Relaxed surfaces of Mg5TeO4 (P-421m)

Miller indices refer to the conventional cell with roughly a = 4.5 Å, c = 15.9 Å. A slab's termination, or an adsorbate's site, needn't be the most stable one. Unless it was free, the lattice is the bulk crystal's, which may come from another functional.

A (001) slab (10 Mg, 8 O and 2 Te atoms), relaxed in r2SCAN:
20
Lattice="4.5275 0 0 0 4.5275 0 0 0 27.1913" pbc="T T F"
Te 2.264 0 7.16
Mg 0 0 8.905
Mg 2.264 2.264 8.905
O 1.086 1.177 10.126
O 3.441 3.35 10.126
Mg 2.264 0 11.249
Mg 0 2.264 11.328
O 3.381 1.117 12.442
O 1.147 3.411 12.442
Mg 0 0 13.596
Mg 2.264 2.264 13.596
O 1.117 1.147 14.75
O 3.411 3.381 14.75
Mg 2.264 0 15.864
Mg 0 2.264 15.942
O 3.35 1.086 17.066
O 1.177 3.441 17.066
Mg 0 0 18.286
Mg 2.264 2.264 18.286
Te 0 2.264 20.031
